Relaxed structures from a DFT study of the aqueous half-reaction [MoOF3(HF)(H2O)] + e⁻ ⇌ [MoF4(OH)(H2O)]⁻

They can include metastable forms and fragments. Learned potentials proposed many of the starting structures.

A dissolved species (4 F, 3 H, 1 Mo and 2 O atoms, charge -1, triplet), relaxed in B3LYP-D4 in a continuum of water:
10
pbc="F F F"
Mo -0.421 -0.276 0.215
F -0.014 -2.183 0.596
F -2.338 -0.54 0.663
F -0.747 -0.848 -1.629
F -0.002 0.052 2.1
O 1.711 0.017 -0.258
O -0.684 1.596 -0.171
H 2.126 -0.654 -0.828
H -1.577 1.959 -0.04
H 1.946 0.877 -0.648

A dissolved species (4 F, 3 H, 1 Mo and 2 O atoms, charge -1, triplet), relaxed in B3LYP-D4 in a continuum of water:
10
pbc="F F F"
Mo -0.135 0.523 0.449
F -1.214 1.972 -0.379
F -0.101 1.495 2.18
F -1.847 -0.317 0.888
F 1.429 1.503 -0.202
O 0.915 -0.89 1.25
O -0.187 -0.54 -1.476
H 1.137 -1.646 0.68
H 0.67 -0.714 -1.901
H -0.667 -1.386 -1.49

A dissolved species (4 F, 3 H, 1 Mo and 2 O atoms, charge -1, triplet), relaxed in B3LYP-D4 in a continuum of water:
10
pbc="F F F"
Mo -0.122 0.157 -0.386
F -0.81 -1.662 -0.902
F -1.669 0.446 0.751
F 1.696 -0.401 -0.768
F 0.573 1.97 0.147
O -0.71 0.842 -2.054
O 0.561 -0.701 1.623
H 1.179 -1.45 1.572
H -0.539 1.792 -2.19
H -0.159 -0.993 2.207

A dissolved species (4 F, 3 H, 1 Mo and 2 O atoms, charge -1, triplet), relaxed in B3LYP-D4 in a continuum of water:
10
pbc="F F F"
Mo 0.125 0.226 -0.489
F 1.617 1.536 -0.475
F -0.266 0.601 -2.398
F -1.008 1.72 0.075
F 1.466 -1.107 -0.996
O -1.303 -1.071 -0.385
O 0.59 -0.207 1.619
H -1.807 -1.235 -1.2
H 0.448 0.518 2.252
H 0.138 -0.981 1.998

A dissolved species (4 F, 3 H, 1 Mo and 2 O atoms, charge -1, triplet), relaxed in B3LYP-D4 in a continuum of water:
10
pbc="F F F"
Mo 0.075 0.302 -0.407
F -1.688 0.433 -1.315
F 0.318 -1.353 -1.426
F 0.954 1.359 -1.839
F -0.438 1.937 0.538
O 1.746 0.105 0.54
O -0.869 -0.844 1.221
H 2.53 0.506 0.127
H -0.83 -1.813 1.144
H -1.798 -0.631 1.417

A dissolved species (4 F, 3 H, 1 Mo and 2 O atoms, charge -1, triplet), relaxed in B3LYP-D4 in a continuum of water:
10
pbc="F F F"
Mo -0.169 -0.247 0.316
F -0.547 -1.672 -1.055
F -1.706 0.745 -0.328
F 0.213 1.187 1.676
F 1.697 -0.78 0.324
O -0.916 -1.327 1.686
O 0.735 1.072 -1.32
H -1.249 -2.193 1.387
H 1.672 1.304 -1.203
H 0.272 1.911 -1.483

A dissolved species (4 F, 3 H, 1 Mo and 2 O atoms, charge -1, triplet), relaxed in B3LYP-D4 in a continuum of water:
10
pbc="F F F"
Mo 0.403 0.182 0.134
F 1.71 0.087 -1.394
F -0.92 0.264 1.651
F 0.691 -1.701 0.502
F -0.476 1.696 -0.703
O 1.73 1.015 1.204
O -1.152 -0.827 -1.209
H 1.447 1.231 2.112
H -1.507 -1.668 -0.875
H -1.926 -0.279 -1.422

A dissolved species (4 F, 3 H, 1 Mo and 2 O atoms, charge -1, singlet), relaxed in B3LYP-D4 in a continuum of water:
10
pbc="F F F"
Mo 0.049 0.15 -0.358
F -0.883 -1.473 -0.612
F -1.685 1.066 0.117
F 1.78 -0.743 -0.887
F 1.015 1.63 0.305
O -0.187 0.817 -2.166
O 0.366 -0.642 1.7
H 0.93 -1.421 1.838
H -1.003 1.346 -2.247
H -0.383 -0.73 2.311

A dissolved species with 12 outer waters (4 F, 27 H, 1 Mo and 14 O atoms, charge -1, triplet), relaxed in B3LYP-D4 in a continuum of water:
46
pbc="F F F"
Mo -1.043 0.955 0.789
F -1.578 2.72 0.021
F -0.818 1.851 2.571
F -2.916 0.605 1.126
F 0.808 1.527 0.301
O -0.395 -0.701 1.547
O -1.338 0.042 -1.113
H 0.155 -1.293 0.975
H -0.517 -0.312 -1.569
H -1.998 -0.716 -1.111
O 1.503 -2.082 0.1
H 1.826 -2.967 0.325
H 2.168 -1.435 0.462
O 2.979 -0.029 1.021
H 2.27 0.605 0.789
H 2.967 -0.06 2.006
O 0.841 -0.932 -2.284
H 1.164 -1.465 -1.52
H 1.377 -0.1 -2.291
O -2.486 -2.596 1.616
H -1.759 -1.94 1.702
H -2.064 -3.456 1.761
O -0.727 -0.546 -4.533
H -0.158 -0.871 -3.802
H -0.325 -0.895 -5.342
O 1.866 1.604 -2.247
H 1.489 1.726 -1.353
H 1.153 1.894 -2.87
O 2.739 -0.049 3.776
H 1.916 -0.566 3.982
H 3.412 -0.344 4.408
O -0.148 2.17 -4.04
H -0.915 2.515 -3.525
H -0.395 1.248 -4.278
O -3.058 -1.968 -0.992
H -2.89 -2.303 -0.075
H -2.812 -2.697 -1.582
O 0.326 -1.236 4.099
H 0.012 -1.06 3.174
H 0.319 -2.2 4.188
O -2.247 3.18 -2.538
H -2.026 2.998 -1.596
H -3.055 2.671 -2.705
O 1.593 2.534 3.643
H 2.055 1.675 3.737
H 0.727 2.299 3.247

A dissolved species with 12 outer waters (4 F, 27 H, 1 Mo and 14 O atoms, charge -1, triplet), relaxed in B3LYP-D4 in a continuum of water:
46
pbc="F F F"
Mo -1.17 0.466 1.2
F -1.863 2.309 0.836
F -1.288 0.822 3.152
F -3.037 -0.132 1.148
F 0.589 1.345 1.139
O -0.383 -1.264 1.56
O -1.086 0.058 -0.915
H 0.226 -1.612 0.859
H -0.179 0.036 -1.343
H -1.547 -0.804 -1.177
O -2.654 1.732 -2.496
H -2.518 1.479 -3.421
H -2.037 1.161 -1.984
O -2.231 -3.299 0.937
H -1.738 -4.134 0.938
H -1.597 -2.631 1.282
O 1.307 -0.005 -2.036
H 1.578 0.963 -2
H 1.275 -0.243 -2.975
O -4.495 -0.137 -1.209
H -4.028 0.55 -1.729
H -4.083 -0.074 -0.324
O 3.273 -1.717 1.941
H 2.605 -1.839 2.655
H 2.76 -1.892 1.121
O 3.133 1.054 1.98
H 3.283 0.079 1.943
H 2.182 1.152 1.763
O 1.544 -2.063 -0.231
H 1.559 -1.354 -0.917
H 1.46 -2.898 -0.716
O -2.455 -2.087 -1.548
H -2.437 -2.602 -0.706
H -3.303 -1.591 -1.528
O 3.904 2.739 -0.021
H 4.708 2.425 -0.461
H 3.721 2.073 0.691
O 1.865 2.569 -1.888
H 2.536 2.695 -1.175
H 1.018 2.964 -1.572
O -0.663 3.573 -1.252
H -1.03 3.191 -0.424
H -1.243 3.185 -1.933
O 1.14 -1.85 3.749
H 0.9 -2.733 4.066
H 0.499 -1.656 3.021
